Relaxed structures: Pn-3m SiC2N4(100) on P2/c YTaO4(11-1)

2 cells of SiC2N4(100) on 2 of YTaO4(11-1), with [010] along [101]; the film is strained by +4.6% and +0.3% in the plane and −4.1% along its normal. The learned potential PET-MAD placed the film on the substrate, for up to three pairs of terminations. DFT then relaxed up to 6 Å on each side of the interface, with the rest of the substrate held and the rest of the film rigid, and the same atoms of each slab alone.

The interface (24 C, 48 N, 96 O, 12 Si, 24 Ta and 24 Y atoms), relaxed in r2SCAN+rVV10:
228
Lattice="6.9254 0 0 -0.2769 13.3486 0 0 0 50.4" pbc="T T F"
O 0.917 4.754 6.923
O 4.241 11.428 6.923
O 6.844 0.859 7.223
O 3.243 7.534 7.223
O 4.752 5.138 7.333
O 1.151 11.813 7.333
O 2.736 1.313 7.656
O 6.06 7.988 7.656
O 5.102 2.734 8.041
Ta 6.516 4.101 8.048
O 1.501 9.408 8.041
Ta 2.915 10.776 8.048
Y 4.832 0.474 8.062
Y 2.997 3.63 8.124
Y 1.231 7.148 8.062
Y 6.321 10.304 8.124
Ta 1.298 0.176 8.178
Ta 4.623 6.851 8.178
O 0.909 3.153 9.007
O 4.233 9.827 9.007
O 2.851 5.718 9.145
O 6.468 5.687 9.099
O 2.866 12.362 9.099
O 6.176 12.393 9.145
O 1.205 0.606 10.14
O 4.529 7.28 10.14
O 4.782 0.8 10.319
O 3.305 3.152 10.343
O 1.18 7.474 10.319
O 6.63 9.826 10.343
O 6.009 3.631 10.994
Ta 2.84 6.231 11.049
O 2.408 10.305 10.994
Ta 6.164 12.905 11.049
Y 1.192 2.704 11.184
Y 4.516 9.378 11.184
Y 6.298 5.941 11.32
Y 2.696 12.616 11.32
Ta 4.661 2.43 11.416
Ta 1.06 9.104 11.416
O 1.479 5.032 11.481
O 4.803 11.707 11.481
O 6.339 1.227 12.149
O 4.21 5.479 12.086
O 2.738 7.902 12.149
O 0.609 12.154 12.086
O 2.941 1.342 12.31
O 6.265 8.016 12.31
O 4.538 2.903 13.336
O 0.937 9.578 13.336
O 1.14 3.018 13.496
O 4.465 9.692 13.496
O 6.593 5.44 13.56
O 2.992 12.115 13.56
Ta 2.839 1.825 14.227
O 2.41 5.884 14.18
Ta 6.164 8.499 14.227
O 5.734 12.558 14.18
Y 4.501 4.989 14.351
Y 0.9 11.663 14.351
Y 6.302 1.51 14.451
Y 2.701 8.185 14.451
O 1.468 0.616 14.622
Ta 1.039 4.674 14.575
O 4.793 7.29 14.622
Ta 4.363 11.349 14.575
O 4.21 1.059 15.242
O 0.609 7.733 15.242
O 2.738 3.481 15.306
O 6.062 10.155 15.306
O 6.265 3.596 15.467
O 2.664 10.27 15.467
O 0.937 5.157 16.492
O 4.261 11.832 16.492
O 6.593 1.02 16.716
O 4.465 5.272 16.653
O 2.992 7.694 16.716
O 0.864 11.946 16.653
O 2.41 1.463 17.337
O 5.734 8.137 17.337
Ta 6.164 4.079 17.383
Ta 2.562 10.753 17.383
Y 4.501 0.569 17.507
Y 0.9 7.243 17.507
Y 2.701 3.764 17.608
Y 6.025 10.439 17.608
Ta 1.039 0.254 17.732
Ta 4.363 6.928 17.732
O 4.793 2.87 17.778
O 1.192 9.544 17.778
O 0.609 3.313 18.399
O 3.933 9.987 18.399
O 6.062 5.735 18.462
O 2.461 12.409 18.462
O 2.664 5.85 18.623
O 5.988 12.524 18.623
O 0.937 0.737 19.648
O 4.261 7.411 19.648
O 4.452 0.858 19.817
O 0.877 7.523 19.821
O 3.007 3.323 19.883
O 6.311 9.9 19.881
O 5.733 3.745 20.452
Ta 2.541 6.347 20.538
O 2.12 10.352 20.497
Ta 5.889 12.991 20.539
Y 4.213 9.49 20.632
Y 0.907 2.831 20.666
Y 6.016 5.978 20.806
O 4.518 11.77 20.848
Y 2.45 12.728 20.759
Ta 4.376 2.535 20.889
Ta 0.76 9.165 20.903
O 1.2 5.14 20.956
O 0.352 12.187 21.513
O 6.099 1.336 21.553
O 3.885 5.644 21.655
O 2.405 7.95 21.703
O 2.679 1.497 21.776
O 5.932 8.068 21.823
O 4.367 3.06 22.788
O 0.634 9.586 22.836
O 0.768 3.119 22.94
O 4.144 9.743 22.922
O 2.766 12.242 22.936
O 6.302 5.336 23.038
O 5.451 12.668 23.497
Ta 2.589 1.946 23.705
Ta 5.721 8.721 23.659
Y 0.664 11.771 23.748
Y 6.032 1.492 23.806
Y 4.108 5.182 23.834
Y 2.327 8.423 23.998
O 1.231 0.665 24.089
O 1.858 6.073 24.127
Ta 4.028 11.443 24.105
Ta 0.662 4.593 24.219
O 4.421 7.49 24.29
O 3.974 1.234 24.605
O 2.543 3.703 24.588
O 5.765 10.389 24.593
O 2.44 10.496 24.818
O 0.153 8.239 25.082
O 0.152 2.883 25.441
N 5.964 5.174 25.566
N 4.313 12.219 25.991
C 5.118 13.076 26.237
N 6.231 0.601 26.413
C 6.09 6.018 26.425
Si 0.146 8.281 26.725
Si 0.282 1.942 26.756
N 1.862 1.402 27.079
N 1.829 8.05 27.052
N 6.22 6.893 27.278
N 6.447 9.664 27.455
C 2.368 0.439 27.622
C 2.357 7.064 27.552
N 2.902 6.075 27.964
C 5.576 10.301 28.016
N 6.679 2.762 28.149
N 2.61 12.825 28.123
C 5.761 3.523 28.369
N 4.872 4.285 28.614
N 4.764 10.964 28.603
Si 3.572 12 29.235
Si 3.726 5.317 29.253
N 2.654 4.369 30.129
N 4.47 6.53 30.148
N 2.516 11.043 30.129
N 4.331 13.205 30.148
C 5.4 0.436 30.847
C 1.879 3.767 30.832
C 5.261 7.111 30.847
C 1.741 10.441 30.832
N 6.176 1.033 31.547
N 1.091 3.171 31.525
N 6.037 7.707 31.547
N 0.953 9.846 31.525
Si 0.166 2.118 32.464
Si 0.028 8.792 32.464
N 1.118 1.059 33.372
N 6.148 3.187 33.373
N 0.98 7.734 33.372
N 6.01 9.861 33.373
C 1.928 0.449 34.022
C 5.325 3.798 34.003
C 1.789 7.123 34.022
C 5.187 10.472 34.003
N 4.526 4.413 34.655
N 2.61 6.514 34.659
N 4.387 11.088 34.655
N 2.471 13.188 34.659
Si 3.564 5.458 35.574
Si 3.426 12.132 35.574
N 2.654 4.369 36.494
N 4.47 6.53 36.513
N 2.516 11.043 36.494
N 4.331 13.205 36.513
C 5.4 0.436 37.212
C 1.879 3.767 37.197
C 5.261 7.111 37.212
C 1.741 10.441 37.197
N 6.176 1.033 37.912
N 1.091 3.171 37.889
N 6.037 7.707 37.912
N 0.953 9.846 37.889
Si 0.201 2.075 38.794
Si 0.063 8.749 38.794
N 1.28 1.153 39.711
N 1.141 7.827 39.711
N 6.132 3.001 39.812
N 5.993 9.676 39.812
C 5.18 3.643 40.107
C 5.042 10.318 40.107
C 1.697 0.166 40.231
C 1.558 6.84 40.231
N 4.253 4.395 40.351
N 4.114 11.069 40.351
N 1.998 5.861 40.786
N 1.859 12.535 40.786
Si 2.765 4.438 41.073
Si 2.626 11.112 41.073
N 2.191 3.231 41.968
N 2.053 9.905 41.968
C 1.029 3.255 42.567
C 0.89 9.929 42.567
N -0.001 3.215 43.123
N -0.139 9.89 43.123

The strained slab of Pn-3m SiC2N4(100) alone (24 C, 48 N and 12 Si atoms), relaxed in r2SCAN+rVV10:
84
Lattice="6.9254 0 0 -0.2769 13.3486 0 0 0 30.72" pbc="T T F"
N 3.664 0.668 6.777
N 3.672 7.549 6.919
C 4.783 0.661 7.117
C 4.783 7.515 7.282
N 6.013 0.574 7.544
N 6.004 7.403 7.73
Si 0.031 1.759 8.07
N 6.59 3.387 8.099
Si 0.035 8.596 8.222
N 6.587 10.225 8.235
C 5.594 4.004 8.441
C 5.523 10.767 8.504
N 4.636 4.647 8.764
N 4.498 11.328 8.77
N 1.451 1.464 8.851
N 1.46 8.296 8.996
C 2.135 0.531 9.236
C 2.077 7.29 9.312
N 2.666 6.343 9.729
N 2.52 13.025 9.735
Si 3.908 5.288 10.149
Si 3.759 11.968 10.152
N 3.231 4.002 11.008
N 5.047 6.164 11.027
N 3.093 10.676 11.008
N 4.908 12.838 11.027
C 5.977 0.07 11.726
C 2.456 3.4 11.711
C 5.838 6.744 11.726
C 2.318 10.075 11.711
N 6.753 0.666 12.426
N 1.668 2.805 12.404
N 6.614 7.341 12.426
N 1.53 9.479 12.404
Si 0.743 1.751 13.342
Si 0.605 8.425 13.342
N 1.695 0.693 14.251
N 6.725 2.82 14.252
N 1.557 7.367 14.251
N 6.587 9.494 14.252
C 2.505 0.082 14.901
C 5.902 3.431 14.882
C 2.366 6.757 14.901
C 5.764 10.105 14.882
N 5.103 4.047 15.534
N 3.187 6.147 15.538
N 4.964 10.721 15.534
N 3.049 12.821 15.538
Si 4.142 5.091 16.453
Si 4.003 11.765 16.453
N 3.231 4.002 17.373
N 5.047 6.164 17.392
N 3.093 10.676 17.373
N 4.908 12.838 17.392
C 5.977 0.07 18.09
C 2.456 3.4 18.076
C 5.838 6.744 18.09
C 2.318 10.075 18.076
N 6.753 0.666 18.79
N 1.668 2.805 18.768
N 6.614 7.341 18.79
N 1.53 9.479 18.768
Si 0.779 1.708 19.673
Si 0.64 8.382 19.673
N 1.857 0.786 20.59
N 1.718 7.461 20.59
N 6.709 2.635 20.691
N 6.57 9.309 20.691
C 5.758 3.276 20.986
C 5.619 9.951 20.986
C 2.135 6.474 21.11
C 1.997 13.148 21.11
N 4.83 4.028 21.229
N 4.691 10.702 21.229
N 2.575 5.494 21.665
N 2.437 12.169 21.665
Si 3.342 4.071 21.951
Si 3.203 10.745 21.951
N 2.769 2.864 22.847
N 2.63 9.538 22.847
C 1.606 2.888 23.446
C 1.468 9.563 23.446
N 0.576 2.849 24.002
N 0.438 9.523 24.002
